Relaxed structures: amorphous C90B5N5 at 3.127 g/cm³

A learned potential made each cell by melting and quenching, and DFT then relaxed it at 0 K.

A cell of the glass, at a fixed density (5 B, 90 C and 5 N atoms), relaxed in r2SCAN+rVV10:
100
Lattice="8.6174 0 0 0 8.6174 0 0 0 8.6174" pbc="T T T"
C 3.356 4.129 0.132
C 0.505 4.623 0.278
C 5.758 5.229 0.319
C 3.031 5.453 0.273
C 2.737 8.475 0.265
C 6.029 2.898 0.373
N 6.053 0.392 0.497
C 8.514 1.026 0.536
C 4.725 0.716 0.77
C 0.18 2.315 0.831
N 5.711 6.411 0.82
C 5.856 1.715 1.116
C 6.129 4.085 1.067
C 0.134 7.338 1.173
N 3.457 3.624 1.443
C 0.092 0.107 1.65
C 0.362 4.98 1.618
C 2.973 5.806 1.6
C 2.798 8.269 1.782
C 0.015 6.313 2.016
C 4.206 0.22 2.06
B 3.217 2.363 2.05
B 5.708 6.535 2.177
C 0.53 2.588 2.269
C 2.858 6.908 2.319
C 3.287 4.661 2.368
C 1.591 0.357 2.477
C 6.303 4.114 2.485
C 5.772 1.725 2.639
C 1.866 1.878 2.616
C 0.456 4.025 2.607
C 5.225 7.899 2.739
C 4.294 1.567 2.808
C 7.791 0.437 2.897
N 5.917 5.27 3.094
C 6.263 0.375 3.171
C 8.086 1.964 3.2
C 6.638 2.834 3.288
C 8.448 6.674 3.364
C 3.399 4.971 3.685
C 3.192 6.595 3.763
C 8.438 8.08 3.84
C 0.415 4.412 3.91
C 1.283 8.453 3.94
C 4.526 7.436 4.013
C 2.391 1.861 4.125
C 3.79 1.363 4.155
C 0.226 5.782 4.28
C 5.815 5.414 4.485
C 0.081 1.961 4.561
C 4.421 0.154 4.75
C 5.857 0.436 4.679
C 2.138 7.304 4.685
C 1.314 1.166 4.787
C 6.4 3.092 4.839
C 3.809 4.071 4.814
C 5.63 6.758 4.808
C 3.453 2.59 4.937
C 0.364 3.423 4.984
C 5.374 4.138 5.244
C 7.936 8.279 5.224
C 6.47 7.883 5.416
C 7.791 1.189 5.496
B 6.293 1.64 5.482
C 0.783 6.322 5.512
C 7.653 3.708 5.609
C 2.875 4.547 5.927
N 2.657 7.914 5.854
C 1.474 3.857 6.099
C 3.938 8.488 6.12
C 0.313 7.637 6.154
C 1.227 1.249 6.439
C 7.826 4.807 6.447
C 3.328 2.375 6.497
C 0.632 5.179 6.565
C 3.164 5.678 6.671
C 1.61 8.359 6.663
C 8.401 1.478 6.768
C 1.904 2.508 6.776
C 5.287 3.968 6.829
C 4.745 7.491 6.845
C 4.496 6.19 6.942
C 4.08 1.165 7.012
C 5.662 1.562 6.961
C 6.104 7.887 6.99
C 6.909 5.656 7.062
B 7.831 2.936 7.236
B 3.809 3.652 7.267
C 5.566 5.247 7.427
C 7.084 6.938 7.383
C 6.112 2.867 7.531
C 8.27 7.698 7.496
C 6.404 0.516 7.725
C 7.942 0.562 7.828
C 2.354 6.134 7.821
C 0.897 5.666 7.948
C 1.909 7.673 8.015
C 3.688 0.718 8.403
C 0.566 7.096 8.434
C 0.159 3.346 8.468

A cell of the glass, at a fixed density (5 B, 90 C and 5 N atoms), relaxed in r2SCAN+rVV10:
100
Lattice="8.6174 0 0 0 8.6174 0 0 0 8.6174" pbc="T T T"
C 1.314 4.127 0.026
B 6.882 6.789 0.036
C 7.734 2.915 0.118
C 0.408 5.403 0.097
C 4.805 5.359 0.134
C 1.135 1.653 0.292
C 1.056 7.996 0.309
C 5.63 4.124 0.414
C 1.262 6.496 0.491
C 5.402 6.739 0.602
C 2.582 1.268 0.67
C 0.562 3.003 0.662
C 2.747 4.023 0.661
C 7.635 5.484 0.726
C 3.43 5.408 0.758
C 2.477 8.369 0.757
C 0.378 0.556 1.045
C 6.852 2.079 0.976
C 7.487 0.628 1.104
B 5.504 2.752 1.25
C 1.252 6.509 1.945
N 0.93 3.312 2.022
C 2.869 1.782 2.053
C 2.395 3.222 2.091
C 3.578 6.129 2.093
C 4.989 6.79 2.053
N 5.237 0.581 2.167
C 2.452 7.284 2.192
C 4.455 1.826 2.306
C 7.484 5.625 2.264
B 6.731 0.882 2.409
C 0.078 6.498 2.619
C 5.965 6.018 2.846
C 4.888 8.058 2.841
C 1.852 0.957 2.999
C 5.256 4.753 3.13
C 0.227 3.555 3.212
C 7.568 4.427 3.242
C 6.188 3.791 3.25
C 3.736 5.01 3.267
C 2.308 8.184 3.384
C 2.813 3.751 3.489
C 4.684 2.022 3.786
N 8.592 7.155 3.793
C 7.115 1.557 3.912
C 3.756 8.185 3.896
C 8.474 2.289 4.025
C 6.042 2.597 4.052
C 6.18 6.886 4.096
C 1.045 1.452 4.248
C 1.454 4.008 4.233
C 1.187 7.677 4.444
C 3.354 5.699 4.452
C 4.337 0.76 4.638
C 3.746 2.869 4.58
C 7.58 6.546 4.647
C 7.498 5.014 4.653
C 3.828 6.999 4.905
C 0.93 2.758 5.06
C 2.04 5.268 5.056
C 6.818 0.792 5.234
C 0.777 0.29 5.261
C 5.256 7.138 5.299
C 5.466 0.112 5.478
C 3.464 1.625 5.459
C 6.017 3.124 5.527
C 1.552 6.688 5.503
N 4.578 3.571 5.577
C 6.998 4.311 5.714
C 7.883 8.603 5.874
C 7.757 7.083 5.997
C 2.902 7.14 6.086
C 6.461 1.893 6.353
C 2.421 4.697 6.427
C 0.825 2.796 6.55
C 5.47 6.361 6.544
C 0.458 6.7 6.583
C 1.5 0.359 6.691
C 5.305 0.856 6.833
B 3.824 4.021 6.758
C 3.778 1.164 6.873
C 2.922 8.44 6.924
C 6.796 6.385 7.011
C 1.193 4.167 7.115
C 7.316 4.935 7.065
C 3.054 5.936 7.055
C 0.179 5.316 7.223
C 1.121 1.656 7.337
B 7.814 2.02 7.331
C 4.538 5.588 7.25
C 7.975 0.288 7.365
C 0.631 8.067 7.496
N 5.618 0.067 8.002
C 3.398 1.9 8.143
C 3.516 3.241 8.169
C 3.289 7.781 8.32
C 2.693 6.356 8.444
C 6.998 4.264 8.494
C 4.748 7.815 8.484
C 7.018 8.424 8.451

A cell of the glass, at a fixed density (5 B, 90 C and 5 N atoms), relaxed in r2SCAN+rVV10:
100
Lattice="8.6174 0 0 0 8.6174 0 0 0 8.6174" pbc="T T T"
C 1.216 7.992 0.001
C 1.609 3.264 0.209
C 0.568 6.708 0.201
C 5.121 6.558 0.362
C 1.212 4.577 0.611
C 2.527 8.29 0.632
C 5.428 3.029 0.794
B 7.573 2.03 0.989
C 5.192 4.356 1.049
B 4.957 0.923 1.229
C 1.509 2.204 1.306
C 4.12 6.404 1.26
C 2.472 0.978 1.476
N 0.212 1.474 1.47
C 6.078 1.985 1.582
C 0.433 4.952 1.625
C 4.199 5.03 1.702
C 2.991 7.258 1.66
N 3.758 1.439 1.813
C 0.505 6.401 1.792
C 0.41 0.476 2.331
C 7.904 6.94 2.435
C 1.89 6.614 2.494
C 8.287 4.244 2.581
N 3.354 4.527 2.624
C 7.874 8.319 2.566
C 1.484 2.746 2.675
C 1.837 0.479 2.797
C 6.818 6.103 2.793
C 6.638 0.282 2.873
C 7.082 4.738 2.997
C 6.153 1.684 3.108
C 5.592 6.703 3.145
C 2.591 7.811 3.07
C 5.601 8.075 3.099
C 3.676 2.064 3.158
C 0.371 3.261 3.263
B 2.423 5.392 3.274
C 2.192 1.842 3.533
C 3.827 3.55 3.536
C 6.933 2.526 3.925
C 4.687 1.399 3.99
C 4.499 6.402 3.992
C 6.517 3.922 4.117
C 4.776 8.57 4.166
C 3.613 7.636 4.266
C 4.967 4.022 4.451
N 2.137 4.985 4.624
C 0.349 2.951 4.733
C 1.754 2.458 4.884
B 2.864 3.629 4.914
C 4.687 5.405 4.902
C 8.068 0.498 5.041
C 7.779 1.948 4.971
C 0.916 5.292 5.111
C 0.803 0.27 5.274
C 0.46 6.579 5.305
C 4.411 1.759 5.424
C 7.152 4.43 5.424
C 1.368 7.68 5.405
C 7.129 8.099 5.36
C 0.061 4.193 5.545
C 7.637 6.81 5.477
C 4.362 3.246 5.642
C 5.658 8.385 5.603
C 2.884 7.891 5.653
C 1.685 1.335 5.769
N 6.773 5.767 5.777
C 3.099 0.871 5.941
C 5.585 1.196 6.154
C 6.906 2.087 6.172
C 5.306 5.887 6.189
C 6.661 3.538 6.513
C 5.022 7.289 6.652
C 5.236 3.592 6.865
C 0.311 4.079 7.026
C 3.435 7.328 6.986
C 1.368 1.452 7.279
C 4.896 4.927 7.322
C 2.913 1.186 7.47
C 5.568 1.293 7.65
B 7.131 1.467 7.634
C 2.715 5.953 7.552
C 7.569 4.011 7.688
C 3.457 4.845 7.673
C 7.825 0.153 7.811
C 0.625 0.257 7.816
C 0.701 2.769 7.76
C 3.571 2.428 7.927
C 5.016 2.598 7.981
C 2.909 3.557 8.143
C 5.605 7.609 8.115
C 3.428 8.519 8.074
C 1.384 5.612 8.201
C 7.095 7.674 8.202
C 7.126 5.267 8.336
C 7.92 2.717 8.355
C 7.775 6.482 8.413
C 4.886 0.231 8.457
C 5.678 5.286 8.596

A cell of the glass, at a fixed density (5 B, 90 C and 5 N atoms), relaxed in r2SCAN+rVV10:
100
Lattice="8.6174 0 0 0 8.6174 0 0 0 8.6174" pbc="T T T"
C 4.738 6.332 0.163
C 5.278 1.19 0.403
C 5.275 5.032 0.401
C 8.011 7.008 0.368
C 4.62 3.846 0.477
C 6.684 5.073 0.478
C 7.012 2.796 0.597
C 3.229 3.995 0.664
N 0.455 4.241 0.693
C 3.455 6.445 0.684
C 2.73 1.466 0.764
C 3.003 7.826 0.768
C 5.469 2.638 0.894
C 2.452 2.913 0.895
C 2.687 5.329 0.884
C 0.478 1.724 0.961
C 0.761 6.956 1.004
C 6.628 0.51 1.098
C 3.915 0.55 1.107
C 7.405 4.03 1.163
C 1.28 5.483 1.349
C 7.244 6.177 1.308
C 1.604 7.996 1.286
C 7.671 1.65 1.386
C 1.052 3.088 1.366
C 1.529 0.854 1.61
C 5.412 2.656 2.438
C 6.01 0.099 2.475
B 4.415 0.552 2.62
C 7.181 4.228 2.619
C 7.533 5.682 2.583
C 0.887 3.47 2.843
C 7.743 1.836 2.945
N 4.171 2.13 2.879
C 5.78 3.966 2.923
C 1.158 4.982 2.869
C 1.555 1.13 3.23
B 6.269 1.518 3.192
C 3.246 2.98 3.228
C 3.51 4.321 3.344
C 8.085 3.206 3.354
C 4.821 4.812 3.387
C 1.88 2.605 3.611
C 0.025 5.711 3.554
C 0.102 0.896 3.723
C 2.388 5.149 3.735
C 2.785 6.536 3.74
N 1.841 7.456 3.704
B 6.705 7.892 3.705
C 8.203 8.144 3.671
C 5.076 6.134 3.844
C 4.039 7.055 3.877
C 0.497 7.088 4.049
C 3.891 8.548 4.005
C 2.35 0.156 4.107
N 6.37 6.415 4.148
C 5.955 1.482 4.694
C 7.901 3.37 4.891
C 8.163 4.914 4.919
C 6.225 0.033 5.032
C 4.825 0.53 5.109
C 1.758 3.114 5.154
C 1.967 4.64 5.177
C 0.377 1.133 5.385
C 6.464 2.676 5.436
C 6.979 5.748 5.374
C 1.813 0.445 5.58
C 0.546 6.853 5.585
C 0.411 2.649 5.713
C 0.768 5.341 5.747
C 2.936 2.637 5.931
C 3.227 4.738 5.933
C 3.984 3.542 5.966
C 1.638 7.679 6.143
C 5.463 3.584 6.182
C 7.731 6.821 6.19
C 7.003 8.17 6.204
C 8.115 0.473 6.4
C 4.291 0.7 6.523
C 2.863 1.325 6.487
C 6.065 4.995 6.475
N 3.597 5.824 6.518
B 2.909 7.1 6.556
C 6.269 2.465 6.911
B 4.972 5.967 6.97
C 0.634 5.234 7.201
C 3.927 8.064 7.183
C 0.273 2.824 7.31
C 5.508 1.142 7.469
C 6.263 8.313 7.496
C 7.068 4.859 7.641
C 8.078 6.088 7.559
C 8.348 0.549 7.702
C 7.338 3.118 7.724
C 5.135 7.321 7.693
C 2.228 1.062 7.92
C 0.818 4.094 7.884
C 2.73 8.262 7.993
C 0.721 1.526 8.088
C 7.345 8.364 8.567

A cell of the glass, at a fixed density (5 B, 90 C and 5 N atoms), relaxed in r2SCAN+rVV10:
100
Lattice="8.6174 0 0 0 8.6174 0 0 0 8.6174" pbc="T T T"
C 2.05 8.197 0.023
C 1.157 3.388 0.533
N 4.803 0.453 0.59
C 7.287 2.783 0.587
C 5.15 5.307 0.572
C 4.473 6.704 0.563
C 7.829 5.205 0.846
C 1.457 1.849 0.923
N 4.608 2.848 0.877
C 1.905 5.733 0.909
C 8.315 7.526 1.003
C 8.41 3.723 1.059
C 5.153 7.918 1.114
C 2.178 4.344 1.279
B 3.996 4.282 1.263
C 2.293 7.937 1.301
C 6.399 5.16 1.402
B 4.183 1.477 1.521
B 6.036 2.744 1.474
C 3.035 6.713 1.487
C 0.165 6.204 1.584
N 7.996 0.048 1.762
C 2.629 1.561 1.909
C 0.493 0.999 2.029
C 1.836 0.237 2.367
C 5.796 7.767 2.435
C 0.179 3.61 2.503
C 6.423 4.774 2.698
C 1.682 4.293 2.77
C 4.01 4.877 2.786
C 7.108 8.046 2.767
C 6.028 2.149 2.894
C 3.534 6.407 2.862
C 0.049 2.128 3.023
C 4.624 1.551 3.078
C 8.586 5.985 3.101
C 3.197 2.373 3.151
C 7.805 4.613 3.188
C 3.041 3.856 3.407
C 4.785 7.317 3.442
C 7.214 2.053 3.625
C 5.255 4.877 3.653
C 1.292 5.53 3.664
C 1.864 8.12 3.741
C 2.415 6.647 3.851
C 7.843 7.22 3.856
C 4.388 0.36 4.067
C 2.365 1.779 4.194
N 7.737 3.854 4.318
C 0.93 2.024 4.356
C 0.447 8.024 4.45
C 5.362 6.297 4.463
C 2.867 0.457 4.566
N 3.412 3.928 4.834
C 4.814 3.963 4.8
C 0.383 3.446 4.932
C 0.056 0.782 5.043
C 7.431 1.622 5.033
C 6.779 6.625 5.02
C 1.1 4.843 5.066
C 5.138 0.689 5.337
C 2.939 6.46 5.292
C 7.097 4.022 5.584
B 2.543 4.931 5.604
C 4.395 6.382 5.674
C 6.309 1.175 5.788
C 5.66 3.646 5.798
C 8.071 2.885 5.932
C 7.393 5.466 5.873
C 0.77 7.406 5.863
C 0.294 5.76 6.023
C 2.902 0.214 6.097
C 2.246 7.462 6.215
C 0.1 0.091 6.455
C 4.382 0.227 6.486
C 6.418 7.242 6.558
C 4.887 7.475 6.643
C 2.323 1.282 7.003
C 4.226 5.538 7.048
C 0.841 1.204 7.164
C 0.02 2.495 7.221
C 5.318 3.592 7.213
C 2.864 4.921 7.217
C 6.725 5.812 7.165
C 7.384 8.285 7.24
C 6.573 1.032 7.344
C 3.114 2.496 7.275
C 2.391 3.61 7.298
C 0.557 5.3 7.454
C 0.948 3.666 7.669
C 5.494 5.007 7.709
C 2.49 7.174 7.651
B 5.011 0.988 7.773
C 4.047 6.855 7.767
C 4.519 2.578 7.907
C 7.425 2.147 8.018
C 1.896 5.838 8
C 7.904 5.854 8.115
C 1.626 0.898 8.355
C 7.909 7.371 8.365

A cell of the glass, at a fixed density (5 B, 90 C and 5 N atoms), relaxed in r2SCAN+rVV10:
100
Lattice="8.6174 0 0 0 8.6174 0 0 0 8.6174" pbc="T T T"
C 1.993 6.642 0.185
C 7.217 3.31 0.325
C 2.541 0.442 0.387
C 4.791 2.581 0.361
C 8.124 7.105 0.363
C 5.547 1.417 0.73
C 2.039 1.819 0.697
C 5.79 6.181 0.658
C 7.919 0.94 0.75
C 5.802 3.692 0.781
C 1.622 5.213 0.837
C 8.295 2.397 0.937
C 3.378 2.567 0.875
C 7.94 5.678 1.098
C 4.92 7.377 1.095
C 2.229 7.809 1.149
C 8.416 8.353 1.106
B 3.04 4.808 1.34
C 0.578 5.484 1.922
C 6.54 5.635 1.857
C 5.447 1.053 2.01
C 3.346 3.316 2.044
B 3.488 7.366 1.995
C 0.957 8.019 2.028
C 5.78 8.287 2.031
C 1.469 1.826 2.243
C 0.24 2.697 2.229
C 5.936 4.116 2.217
N 3.396 5.859 2.373
C 0.816 6.709 2.718
B 0.5 4.205 2.751
C 1.163 0.535 2.919
C 4.604 3.411 2.862
C 2.553 2.458 3.006
C 6.581 7.816 3.026
C 7.029 3.674 3.146
C 6.667 6.415 3.103
C 4.897 1.865 3.182
C 7.802 2.4 3.199
N 3.496 8.445 3.232
C 3.505 1.354 3.565
C 3.716 5.501 3.6
N 7.316 8.585 3.933
C 7.173 1.388 4.069
C 3.897 4.071 4.059
C 0.973 6.693 4.091
C 2.38 3.351 4.228
C 1.158 4.261 4.186
C 7.382 4.471 4.2
C 4.173 7.866 4.177
C 1.067 0.428 4.259
C 6.954 5.829 4.294
C 4.073 6.492 4.439
B 5.725 1.627 4.53
C 8.324 2.325 4.569
C 1.387 5.584 4.774
N 0.719 7.84 4.863
C 8.417 3.738 5.008
C 3.251 1.456 5.052
C 0.873 1.588 5.166
C 4.826 3.936 5.186
C 7.803 7.983 5.155
C 4.977 8.555 5.179
C 2.238 2.443 5.436
N 5.571 2.824 5.456
C 6.997 6.734 5.482
C 4.433 6.24 5.805
C 4.036 0.794 5.894
C 5.093 4.961 6.021
C 5.518 7.337 5.951
C 1.68 5.749 6.237
C 7.738 0.256 6.375
C 0.047 1.265 6.385
C 8.526 3.851 6.475
C 3.085 6.272 6.602
C 2.361 3.368 6.685
C 7.663 6.224 6.745
C 5.866 2.983 6.896
C 1.276 4.33 6.947
C 0.526 6.516 6.899
C 5.968 4.508 7.124
C 4.079 1.236 7.237
C 8.466 2.451 7.217
C 7.495 4.817 7.154
C 5.651 7.74 7.347
C 6.687 0.084 7.41
C 4.532 2.605 7.542
C 3.457 3.662 7.459
C 7.036 2.416 7.734
C 3.319 6.416 8.009
C 0.746 6.928 8.121
B 6.886 6.918 8.05
C 3.614 0.301 8.171
C 4.39 7.665 8.26
C 3.804 4.912 8.436
C 6.734 1.078 8.46
C 0.907 4.261 8.458
C 5.318 4.901 8.539
C 0.788 2.666 8.566
C 7.999 4.595 8.599
